Crystal record: Ta7Pd6 (R-3m)

This crystal was derived from Ta7Ni6 (R-3m; itself a constructed crystal) by replacing Ni by Pd.

Method
The DFT code relaxed the cell in r2SCAN, with the DFT code's soft PAW datasets, plane waves to 500 eV, Gaussian smearing of 0.1 eV. A copy was also relaxed with the hybrid HSE06, PBEsol and the machine-learned potential MACE-MPA-0.

Computing times, on virtual CPUs of a shared AMD EPYC server
Method | k-points | One run
r2SCAN | 7×7×7 | 99 s on 1 CPU
PBEsol | 7×7×7 | 73 s on 1 CPU
r2SCAN (second run) | 7×7×7 | 45 s on 1 CPU
HSE06 | 7×7×7 | 43 s on 16 CPUs
HSE12s | 7×7×7 | 46 s on 16 CPUs
MACE-MPA-0 | n/a | under 1 s on 1 CPU
PBEsol+DMFT (w2dynamics) | 8×8×8 | not given
One run is the wall time to compute the 13-atom cell from scratch, at fixed geometry with those k-points, plus any analysis of its bands, orbitals and charges, which differs between methods. DMFT's k-points and times are for primitive cells, which can have fewer atoms, and one run covers its bands and all the iterations of its loop.

HSE06 tends to make a metal's bands too wide and its moments too large, so a GGA is often nearer to measurement. The density of states is a broadened average over interpolated bands, and can be 20% or more from the value at the Fermi level itself.

Structure
The crystal is trigonal (R-3m). Its primitive cell in extended XYZ format, in Å:
13
Lattice="-5.1751 0 0 2.5876 -4.4818 0 2.5876 1.4939 9.2371" pbc="T T T"
Pd 1.278 -3.726 2.177
Pd -1.278 0.738 7.06
Pd 0 -1.512 2.177
Pd 0 -1.476 7.06
Pd -1.278 -3.726 2.177
Pd 1.278 0.738 7.06
Ta 0 0 0
Ta 0 0 4.543
Ta 0 -2.988 4.694
Ta -2.588 -1.494 0.392
Ta 2.588 -1.494 8.845
Ta -2.588 -1.494 3.325
Ta 2.588 -1.494 5.912

Properties
Property | r2SCAN | HSE06 | PBEsol | MACE-MPA-0
Formation energy (eV/atom) | −0.190 | −0.262 | −0.223 | −0.201
Volume per atom (Å³) | 16.48 | 16.44 | 16.20 | 16.68
Bulk modulus (GPa) | 229 | n/a | 234 | 231
Density of states within 0.4 eV of E_F (states/eV per atom) | 0.84 | 0.66 | 0.88 | n/a
Shear modulus (GPa) | 100 | n/a | 100 | 78
Debye temperature from elasticity (K) | 340 | n/a | 340 | 302

It has no band gap in r2SCAN, and the states at the Fermi level are mainly Ta d and Pd d. It has none in HSE06 or HSE12s either. The force field EAM disagrees on the shear modulus, giving 41 GPa. Dynamical mean-field theory (PBEsol+DMFT in w2dynamics; U = 5.1 eV and J = 0.7 eV on Pd d) describes the paramagnet at 600 K. Such results depend on U and J. The paramagnet is a Fermi liquid. It has a mass enhancement of 1.0 and no large unscreened d moment.

Stability
At 0 K, PBEsol finds no imaginary vibration at the zone centre.